Relaxed structures: Pnnm OsP2(101) on F-43m GaAs(110)

2 cells of OsP2(101) on 3 of GaAs(110), with [10-1] along [001]; the film is strained by +1.7% and −3.8% in the plane and +0.4% along its normal. The learned potential PET-MAD placed the film on the substrate, for up to three pairs of terminations. DFT then relaxed up to 6 Å on each side of the interface, with the rest of the substrate held and the rest of the film rigid, and the same atoms of each slab alone.

The interface (36 As, 36 Ga, 36 Os and 72 P atoms), relaxed in r2SCAN+rVV10:
180
Lattice="0 5.6497 0 -11.9848 0 0 0 0 60.48" pbc="T T F"
As -7.998 1.229 7.579
As -4.003 1.229 7.579
As -0.008 1.229 7.579
Ga -9.995 2.421 8.248
Ga -6 2.421 8.248
Ga -2.005 2.421 8.248
Ga -7.991 0.015 9.733
Ga -3.996 0.015 9.733
Ga -0.001 0.015 9.733
As -9.99 4.246 9.833
As -5.995 4.246 9.833
As -2 4.246 9.833
As -7.991 1.387 11.799
As -3.996 1.387 11.799
As -0.001 1.387 11.799
Ga -9.987 2.811 11.83
Ga -5.992 2.811 11.83
Ga -1.998 2.811 11.83
Ga -7.99 0 13.812
Ga -3.995 0 13.812
Ga 0 0 13.812
As -9.987 4.237 13.812
As -5.992 4.237 13.812
As -1.997 4.237 13.812
As -7.99 1.412 15.809
As -3.995 1.412 15.809
As 0 1.412 15.809
Ga -9.987 2.825 15.809
Ga -5.992 2.825 15.809
Ga -1.997 2.825 15.809
Ga -7.99 0 17.807
Ga -3.995 0 17.807
Ga 0 0 17.807
As -9.987 4.237 17.807
As -5.992 4.237 17.807
As -1.997 4.237 17.807
As -7.99 1.412 19.804
As -3.995 1.412 19.804
As 0 1.412 19.804
Ga -9.987 2.825 19.804
Ga -5.992 2.825 19.804
Ga -1.997 2.825 19.804
Ga -7.99 0 21.802
Ga -3.995 0 21.802
Ga 0 0 21.802
As -9.987 4.237 21.802
As -5.992 4.237 21.802
As -1.997 4.237 21.802
As -7.99 1.412 23.799
As -3.995 1.412 23.799
As 0 1.412 23.799
Ga -9.987 2.825 23.799
Ga -5.992 2.825 23.799
Ga -1.997 2.825 23.799
Ga -8.017 0.005 25.778
As -10.008 4.247 25.796
As -2.012 4.215 25.844
As -5.994 4.265 25.775
Ga -4 5.637 25.781
Ga -0.007 5.639 25.784
As -8.001 1.569 27.642
As -4.045 1.311 27.82
As -11.957 1.405 27.779
Ga -2.039 2.662 27.77
Ga -5.967 2.858 27.76
Ga -10.018 2.922 27.854
Ga -7.792 0.215 29.579
As -6.129 4.112 29.809
As -9.94 4.634 29.754
Ga -0.31 0.127 29.85
Ga -4.345 0.133 29.98
As -1.76 3.779 29.951
P -7.547 1.223 31.718
P -1.46 1.158 31.714
P -9.057 3.975 31.809
P -3.032 4.089 31.877
Os -6.799 3.402 32.22
Os -3.739 0.582 32.3
Os -0.826 3.342 32.307
Os -9.741 0.485 32.364
P -10.588 2.615 32.549
P -4.615 2.663 32.5
P -5.978 5.535 32.605
P -11.945 5.467 32.687
P -7.562 2.695 34.31
P -1.596 2.694 34.363
P -8.998 5.501 34.377
P -3.017 5.529 34.38
Os -9.799 2.04 34.777
Os -3.795 2.054 34.789
Os -6.779 4.857 34.789
Os -0.794 4.851 34.818
P -6.024 1.376 35.192
P -0.026 1.369 35.212
P -10.561 4.183 35.214
P -4.567 4.193 35.196
P -9.02 1.321 36.918
P -3.028 1.321 36.918
P -7.559 4.136 36.912
P -1.567 4.136 36.912
Os -6.791 0.649 37.339
Os -0.799 0.649 37.339
Os -9.789 3.474 37.34
Os -3.797 3.474 37.34
P -6.026 2.811 37.767
P -0.034 2.811 37.767
P -10.553 5.624 37.76
P -4.561 5.624 37.76
P -9.02 2.729 39.468
P -3.028 2.729 39.468
P -7.559 5.544 39.462
P -1.567 5.544 39.462
Os -6.791 2.057 39.889
Os -0.799 2.057 39.889
Os -9.789 4.882 39.889
Os -3.797 4.882 39.889
P -10.553 1.382 40.31
P -4.561 1.382 40.31
P -6.026 4.219 40.317
P -0.034 4.219 40.317
P -7.559 1.302 42.011
P -1.567 1.302 42.011
P -9.02 4.137 42.018
P -3.028 4.137 42.018
Os -9.789 0.64 42.439
Os -3.797 0.64 42.439
Os -6.791 3.465 42.438
Os -0.799 3.465 42.438
P -10.553 2.79 42.859
P -4.561 2.79 42.859
P -6.026 5.627 42.867
P -0.034 5.627 42.867
P -7.559 2.71 44.561
P -1.567 2.71 44.561
P -9.02 5.545 44.568
P -3.028 5.545 44.568
Os -9.789 2.048 44.989
Os -3.797 2.048 44.989
Os -6.791 4.873 44.988
Os -0.799 4.873 44.988
P -6.026 1.385 45.416
P -0.034 1.385 45.416
P -10.553 4.198 45.409
P -4.561 4.198 45.409
P -9.02 1.303 47.117
P -3.028 1.303 47.117
P -7.559 4.118 47.111
P -1.567 4.118 47.111
Os -6.791 0.631 47.538
Os -0.799 0.631 47.538
Os -9.789 3.456 47.538
Os -3.797 3.456 47.538
P -6.026 2.793 47.966
P -0.034 2.793 47.966
P -10.553 5.606 47.959
P -4.561 5.606 47.959
P -7.57 5.569 49.647
P -1.578 5.569 49.647
P -9.009 2.746 49.652
P -3.016 2.746 49.652
Os -6.799 2.067 50.058
Os -0.807 2.067 50.058
Os -9.781 4.892 50.056
Os -3.789 4.892 50.056
P -10.561 1.416 50.473
P -4.569 1.416 50.473
P -6.02 4.241 50.475
P -0.028 4.241 50.475
P -7.587 1.487 52.397
P -1.594 1.487 52.397
P -8.996 4.314 52.397
P -3.003 4.314 52.397
Os -9.869 0.813 52.508
Os -3.877 0.813 52.508
Os -6.715 3.636 52.509
Os -0.722 3.636 52.509
P -6.004 0.083 52.946
P -0.012 0.083 52.946
P -10.58 2.909 52.951
P -4.588 2.909 52.951

The strained slab of Pnnm OsP2(101) alone (36 Os and 72 P atoms), relaxed in r2SCAN+rVV10:
108
Lattice="0 5.6497 0 -11.9848 0 0 0 0 34.56" pbc="T T F"
P -7.596 1.176 6.709
P -1.604 1.176 6.709
P -9.013 4.002 6.711
P -3.021 4.002 6.71
Os -9.725 0.45 7.147
Os -3.732 0.45 7.147
Os -6.884 3.275 7.147
Os -0.892 3.275 7.146
P -10.595 2.608 7.347
P -4.602 2.608 7.347
P -6.015 5.433 7.347
P -0.022 5.432 7.347
P -7.599 2.714 9.207
P -1.606 2.714 9.207
P -9.01 5.541 9.209
P -3.018 5.541 9.209
Os -9.817 2.066 9.637
Os -3.825 2.066 9.637
Os -6.792 4.89 9.638
Os -0.8 4.89 9.638
P -6.037 1.394 10.049
P -0.045 1.394 10.049
P -10.572 4.219 10.047
P -4.579 4.219 10.047
P -9.035 1.348 11.758
P -3.042 1.348 11.758
P -7.574 4.162 11.751
P -1.581 4.162 11.751
Os -6.806 0.676 12.178
Os -0.813 0.676 12.178
Os -9.804 3.5 12.179
Os -3.811 3.5 12.179
P -10.568 0.001 12.599
P -4.576 0.001 12.599
P -6.041 2.838 12.606
P -0.049 2.838 12.606
P -9.035 2.756 14.307
P -3.042 2.756 14.307
P -7.574 5.57 14.301
P -1.581 5.57 14.301
Os -6.806 2.084 14.728
Os -0.813 2.084 14.728
Os -9.804 4.908 14.729
Os -3.811 4.908 14.729
P -10.568 1.408 15.149
P -4.576 1.408 15.149
P -6.041 4.246 15.156
P -0.049 4.246 15.156
P -7.574 1.328 16.851
P -1.581 1.328 16.851
P -9.035 4.163 16.857
P -3.042 4.163 16.857
Os -9.804 0.666 17.278
Os -3.811 0.666 17.278
Os -6.806 3.492 17.278
Os -0.813 3.492 17.278
P -6.041 0.004 17.706
P -0.049 0.004 17.706
P -10.568 2.816 17.699
P -4.576 2.816 17.699
P -7.574 2.736 19.4
P -1.581 2.736 19.4
P -9.035 5.571 19.407
P -3.042 5.571 19.407
Os -9.804 2.074 19.828
Os -3.811 2.074 19.828
Os -6.806 4.899 19.827
Os -0.813 4.899 19.827
P -10.568 4.224 20.248
P -4.576 4.224 20.248
P -6.041 1.412 20.256
P -0.049 1.412 20.256
P -7.574 4.144 21.95
P -1.581 4.144 21.95
P -9.035 1.329 21.956
P -3.042 1.329 21.956
Os -6.806 0.658 22.377
Os -0.813 0.658 22.377
Os -9.804 3.482 22.378
Os -3.811 3.482 22.378
P -6.041 2.82 22.805
P -0.049 2.82 22.805
P -10.568 5.632 22.798
P -4.576 5.632 22.798
P -9.023 2.773 24.491
P -3.031 2.773 24.491
P -7.585 5.596 24.486
P -1.592 5.596 24.486
Os -6.814 2.093 24.897
Os -0.821 2.093 24.897
Os -9.796 4.919 24.895
Os -3.803 4.919 24.895
P -10.576 1.442 25.312
P -4.583 1.442 25.312
P -6.035 4.268 25.314
P -0.042 4.268 25.314
P -7.601 1.513 27.236
P -1.609 1.513 27.236
P -9.01 4.34 27.236
P -3.018 4.34 27.236
Os -9.883 0.839 27.347
Os -3.891 0.839 27.347
Os -6.729 3.662 27.348
Os -0.737 3.662 27.348
P -6.019 0.109 27.785
P -0.026 0.109 27.785
P -10.595 2.935 27.791
P -4.603 2.935 27.791
